Relaxed structures: amorphous Co34P25Fe23Ta18

A learned potential made each cell by melting and quenching, and DFT then relaxed it at 0 K.

A cell of the glass, with its volume free (Co33Fe23P25Ta18), relaxed in r2SCAN:
99
Lattice="10.7006 0 0 0 10.7006 0 0 0 10.7006" pbc="T T T"
Fe 2.07 9.9 0.026
Fe 2.947 4.559 0.137
Co 0.508 5.294 0.097
Fe 9.364 6.966 0.052
Co 1.116 7.688 0.117
P 4.489 10.565 0.122
Ta 7.788 8.943 0.264
Co 0.858 1.231 0.761
P 5.831 7.46 0.952
Co 10.267 9.554 0.969
Fe 3.675 8.191 1.093
Co 7.334 4.032 1.174
P 1.481 3.343 1.267
P 9.207 5.1 1.294
Ta 5.918 1.665 1.403
Ta 5.105 5.033 1.636
Ta 9.124 2.099 1.667
Fe 3.047 0.312 1.908
Ta 2.235 6.173 1.913
Fe 5.688 9.753 1.905
Co 3.61 2.893 2.076
Co 7.737 6.658 2.06
Co 10.456 7.098 2.187
Co 1.674 8.776 2.308
Fe 7.934 10.659 2.312
P 0.57 0.037 2.525
Fe 0.228 4.613 2.629
P 8.908 8.599 2.623
Co 5.144 7.403 3.036
Co 1.33 2.092 3.074
P 6.462 3.338 3.203
P 3.775 9.213 3.334
Co 8.38 4.419 3.467
P 3.872 5.681 3.67
P 10.063 2.998 3.798
Ta 4.495 0.944 3.912
Co 9.981 0.827 4.036
P 0.761 6.316 4.087
P 6.95 6.485 4.113
Co 0.29 8.492 4.318
Co 1.945 10.46 4.31
Ta 7.297 1.256 4.422
Co 4.791 3.907 4.399
Co 2.698 7.542 4.408
P 2.956 2.788 4.509
Fe 9.216 6.879 4.476
Ta 6.211 9.185 4.518
Co 8.67 9.514 4.57
Co 2.278 4.925 4.979
Fe 10.204 4.788 5.296
Ta 0.908 2.234 5.634
Co 8.994 2.581 5.621
Ta 6.966 4.432 5.699
Ta 4.974 6.546 5.671
Fe 3.891 9.495 5.693
Co 7.518 7.601 5.988
Co 3.188 1.171 6.14
P 1.717 8.931 6.134
P 5.497 0.429 6.234
P 9.438 0.475 6.21
Fe 1.01 6.741 6.442
Ta 9.82 8.604 6.706
Co 7.556 10.056 6.675
Co 0.837 0.066 6.812
P 2.976 5.432 6.985
Co 9.066 5.995 7.031
Fe 5.634 8.736 7.222
P 8.986 3.822 7.337
Fe 3.352 7.725 7.308
Ta 4.795 2.701 7.421
Ta 7.46 1.681 7.631
Ta 0.74 4.407 7.604
P 6.777 6.35 7.6
Co 10.155 2.064 7.841
P 2.127 2.082 7.897
Co 4.952 5.307 7.985
Ta 3.474 10.406 8.207
Co 7.076 4.138 8.273
Co 1.249 8.727 8.377
Fe 8.01 8.081 8.453
Co 3.03 3.945 8.627
Fe 10.471 6.63 8.734
Fe 9.243 10.525 8.662
P 6.929 10.129 8.851
Co 2.122 6.242 9.018
Fe 0.956 0.447 9.129
Co 5.544 1.187 9.401
P 3.033 8.188 9.575
P 10.107 8.745 9.572
Fe 9.273 4.261 9.687
Fe 5.31 8.775 9.722
Co 0.875 3.074 9.788
P 9.923 1.605 10.036
Fe 4.333 6.336 10.04
P 7.104 2.82 10.068
Fe 5.147 3.782 10.072
Ta 7.038 5.969 10.079
Ta 3.183 1.921 10.317
Fe 7.839 0.761 10.523

A cell of the glass, with its volume free (Co35Fe23P25Ta18), relaxed in r2SCAN:
101
Lattice="10.7338 0 0 0 10.7338 0 0 0 10.7338" pbc="T T T"
Fe 7.592 1.68 0.105
Fe 6.319 6.271 0.31
P 1.894 1.833 0.445
P 9.832 4.811 0.443
Fe 7.586 9.966 0.37
P 9.478 0.513 0.578
P 2.884 4.456 0.569
Co 4.009 2.247 0.783
Fe 5.338 8.513 0.876
Co 0.887 3.702 1.049
P 8.012 7.671 0.998
Co 10.195 6.997 1.067
Co 1.236 8.806 1.221
Ta 3.26 10.469 1.188
Fe 9.275 2.862 1.389
Co 1.787 6.179 1.455
Co 4.296 5.733 1.627
Ta 6.322 3.563 1.758
Fe 8.17 5.331 1.776
Fe 0.434 0.945 2.003
Fe 9.783 9.295 1.991
Co 5.68 0.665 2.136
Ta 8.149 0.907 2.631
Co 7.249 9.102 2.558
Co 2.75 3.641 2.675
Ta 3.185 7.943 2.767
Ta 6.136 6.687 2.857
P 5.17 9.353 3.018
P 4.28 2.103 3.097
P 0.378 2.943 3.113
Ta 10.651 5.407 3.116
P 1.727 10.044 3.16
Co 8.825 7.23 3.291
Co 0.66 7.837 3.435
P 3.278 5.546 3.515
Co 8.832 3.311 3.617
Co 4.947 4.19 3.763
Co 3.707 0.066 3.966
Co 6.614 2.335 4.054
P 8.607 9.575 4.178
Fe 10.577 10.458 4.158
Fe 1.871 1.86 4.372
Co 7.418 5.085 4.361
Fe 6.451 10.486 4.522
Fe 8.923 1.278 4.995
Co 2.66 6.915 4.97
Fe 4.681 8.531 5.154
P 9.184 6.115 5.266
Ta 7.159 7.835 5.29
Co 9.896 8.211 5.341
Fe 4.521 2.137 5.488
Ta 2.676 4.104 5.498
Fe 4.94 6.027 5.481
Ta 10.511 3.685 5.602
P 5.97 3.92 5.626
Co 0.628 6.181 5.583
Ta 1.734 9.18 5.694
P 0.535 0.89 5.96
Co 8.018 3.202 6.038
P 4.669 10.607 5.985
Fe 6.793 1.234 6.307
Co 2.739 0.755 6.516
Ta 8.786 10.15 6.778
P 3.373 7.377 6.92
Co 6.324 9.565 7.049
Ta 7.429 5.493 7.136
Co 9.74 1.756 7.25
Co 1.305 2.541 7.383
Fe 5.539 7.308 7.378
P 10.697 8.427 7.354
P 1.391 4.858 7.527
Co 8.474 7.734 7.533
P 3.464 2.836 7.583
Co 10.017 5.772 7.607
Co 3.804 9.418 7.604
Fe 5.636 3.513 7.844
Fe 5.091 1.086 7.938
P 9.175 3.798 7.922
Co 3.631 5.279 7.969
Co 1.525 7.077 8.033
Fe 0.647 10.646 8.041
Fe 7.603 2.16 8.375
P 7.005 10.693 8.804
P 5.73 5.748 8.944
Ta 2.844 0.813 9.125
Co 9.094 0.308 9.2
Ta 6.807 8.21 9.371
Co 2.317 3.454 9.479
Co 2.061 9.104 9.505
Ta 10.571 2.402 9.625
Fe 0.548 5.295 9.638
Co 8.727 6.469 9.772
Ta 9.986 8.757 9.759
P 4.2 9.371 9.757
P 5.649 2.421 9.97
Ta 7.599 4.214 9.983
Ta 3.748 6.954 10.141
Co 4.764 4.349 10.268
P 1.275 7.29 10.344
Co 5.408 0.304 10.416
Fe 0.695 0.059 10.469

A cell of the glass, with its volume free (Co33Fe23P25Ta18), relaxed in r2SCAN:
99
Lattice="10.7123 0 0 0 10.7123 0 0 0 10.7123" pbc="T T T"
Co 6.104 5.32 0.404
Fe 6.378 10.455 0.412
Co 10.351 4.805 0.486
P 1.833 4.679 0.725
Fe 4.48 1.344 0.919
Co 9.068 2.311 0.926
P 1.785 8.388 0.888
Co 6.364 7.933 0.989
Co 4.002 8.457 0.969
P 2.007 1.663 1.183
Fe 8.725 6.687 1.241
Co 8.738 10.648 1.45
Co 10.378 8.802 1.712
Co 0.135 0.771 1.753
Fe 0.94 6.489 1.851
Fe 2.449 10.319 1.883
Ta 3.944 5.694 1.975
Fe 5.275 3.336 2.076
Fe 6.829 1.337 2.289
P 6.629 6.263 2.297
Co 2.652 3.378 2.379
Ta 7.847 3.886 2.35
Co 0.053 3.142 2.519
P 9.938 5.308 2.675
Ta 5.17 9.899 2.79
Ta 7.874 8.779 2.853
Co 3.842 1.46 3.221
Ta 2.655 7.976 3.312
Co 5.245 7.564 3.378
P 10.182 10.118 3.436
Fe 1.387 1.054 3.762
Co 8.137 6.069 3.822
Co 5.841 5.029 3.888
Ta 1.552 5.12 3.932
Ta 10.351 7.504 3.95
Ta 9 1.643 3.97
P 3.92 4.091 4.054
P 3.163 10.316 4.232
P 6.966 0.201 4.35
Ta 5.82 2.439 4.478
Fe 9.782 4.343 4.677
Co 3.759 6.208 4.663
P 0.544 2.777 4.81
Fe 1.103 9.534 5.011
P 7.538 4.14 5.092
Co 2.722 2.806 5.305
Co 6.645 9.008 5.254
P 8.258 7.57 5.366
Co 4.984 0.206 5.468
Co 4.095 8.553 5.542
Fe 1.834 7.302 5.704
Ta 9.147 9.916 5.728
Ta 5.99 6.578 5.823
Co 0.068 1.073 6.123
P 0.293 5.632 6.069
Fe 2.49 0.445 6.322
Co 10.109 7.583 6.518
P 8.608 1.536 6.727
P 4.324 1.93 6.695
Ta 2.804 4.927 6.723
Ta 8.566 5.388 6.974
Fe 6.591 2.627 7.063
Fe 0.349 3.427 7.155
P 2.6 8.797 7.162
P 5.718 8.846 7.186
P 5.273 4.944 7.427
Co 0.678 9.603 7.443
Co 7.853 8.253 7.62
Fe 4.196 10.325 7.9
Co 2.522 2.607 8.039
Fe 4.106 7.164 7.977
P 1.007 0.932 8.122
Ta 6.895 0.238 8.244
Ta 1.221 6.843 8.227
Fe 9.496 0.152 8.288
P 9.917 8.454 8.514
Co 8.573 2.63 8.716
Fe 6.593 6.456 8.887
Fe 4.785 1.829 8.952
Co 6.438 3.956 8.953
P 9.913 4.472 8.955
Co 1.423 4.554 9.222
Fe 3.853 4.913 9.211
Co 8.937 6.437 9.42
Fe 5.666 8.681 9.432
Fe 2.613 8.861 9.458
Co 2.574 0.715 9.78
Ta 0.333 2.347 10.052
P 8.551 0.752 10.161
Ta 0.339 10.131 10.278
P 4.302 10.245 10.26
P 4.706 6.859 10.378
Ta 8.286 8.855 10.357
Co 2.95 3.044 10.494
Co 8.159 4.401 10.452
Co 2.528 6.574 10.464
Fe 0.06 7.412 10.472
P 5.068 3.46 10.606
Co 6.848 2.161 10.652

A cell of the glass, with its volume free (Co35Fe23P25Ta18), relaxed in r2SCAN:
101
Lattice="10.7453 0 0 0 10.7453 0 0 0 10.7453" pbc="T T T"
Ta 7.996 2.134 0.068
Co 4.232 7.556 0.118
Fe 8.059 10.215 0.509
Co 1.608 2.152 0.565
Co 2.003 8.91 0.654
Ta 1.602 6.253 0.85
Co 10.179 1.155 1.162
Ta 4.789 5.244 1.194
Co 4.396 2.28 1.279
Ta 10.229 9.014 1.345
Fe 5.893 9.492 1.314
P 1.394 0.148 1.529
Co 7.228 6.017 1.477
Co 6.633 3.589 1.598
P 7.601 8.089 1.668
P 2.621 3.877 1.865
Fe 9.87 6.356 1.888
Ta 10.708 3.679 1.964
P 3.221 7.711 2.096
Co 6.412 0.97 2.178
Ta 3.842 10.355 2.241
P 8.789 0.308 2.51
Co 8.626 2.459 2.64
P 8.439 4.714 2.633
Fe 5.514 7.54 2.729
Co 2.449 1.748 2.827
Co 7.366 9.571 3.207
Fe 3.492 5.802 3.283
Co 1.396 9.391 3.26
Fe 4.344 3.533 3.397
P 10.666 7.733 3.445
P 6.496 2.731 3.553
Fe 6.198 5.15 3.699
Ta 0.111 1.169 3.91
Fe 1.751 4.11 3.933
Ta 8.053 7.058 3.995
Fe 9.712 9.668 4.033
Fe 4.689 1.271 4.129
Co 3.507 8.3 4.136
Co 8.232 3.815 4.637
P 10.43 3.76 4.602
Ta 7.801 1.05 4.843
Fe 10.735 6.025 4.84
Ta 5.519 9.531 4.846
Fe 2.854 10.608 4.85
P 2.552 2.261 4.941
P 2.252 5.956 5.152
P 7.999 9.247 5.335
Ta 4.996 6.577 5.351
P 0.682 9.85 5.431
Co 5.943 3.125 5.66
Fe 3.856 4.259 5.693
Co 1.756 7.99 5.816
Co 9.743 2.34 5.971
Co 7.302 5.601 5.997
P 5.616 0.943 6.207
Fe 9.601 7.917 6.224
Fe 1.217 1.037 6.407
Co 9.463 4.902 6.484
P 3.794 8.519 6.503
Co 9.566 10.644 6.47
Ta 1.35 3.845 6.712
Co 3.677 1.879 6.788
P 7.797 3.264 6.785
Fe 6.832 7.889 6.883
Fe 7.231 10.295 7.159
Fe 3.066 6.092 7.261
Fe 0.443 6.713 7.381
Co 0.505 9.325 7.667
Ta 5.79 4.959 7.83
P 10.661 1.954 7.864
Co 8.587 1.539 8.087
Ta 4.681 10.269 8.051
P 2.265 10.738 8.064
Fe 6.082 2.113 8.155
Co 3.61 3.881 8.152
Co 4.822 7.425 8.18
Ta 8.439 6.513 8.341
P 10.396 4.638 8.384
Fe 9.094 9.142 8.666
Co 1.908 2.065 8.762
Co 8.323 3.894 8.786
Ta 2.411 8.249 8.91
Co 1.585 5.574 9.12
P 7.323 0.255 9.242
P 4.02 2.046 9.499
P 3.778 5.899 9.526
Ta 6.547 8.643 9.612
Ta 0.284 0.037 9.801
Co 10.238 2.613 9.85
Co 6.07 6.244 9.897
Co 0.082 7.711 9.872
Co 5.612 3.472 10.068
Co 2.87 0.328 10.276
Fe 3.115 3.949 10.414
P 0.961 4.006 10.449
P 4.306 9.587 10.436
Co 5.58 0.733 10.541
P 7.405 4.74 10.501
Fe 9.843 5.387 10.452
Co 8.586 7.54 10.607
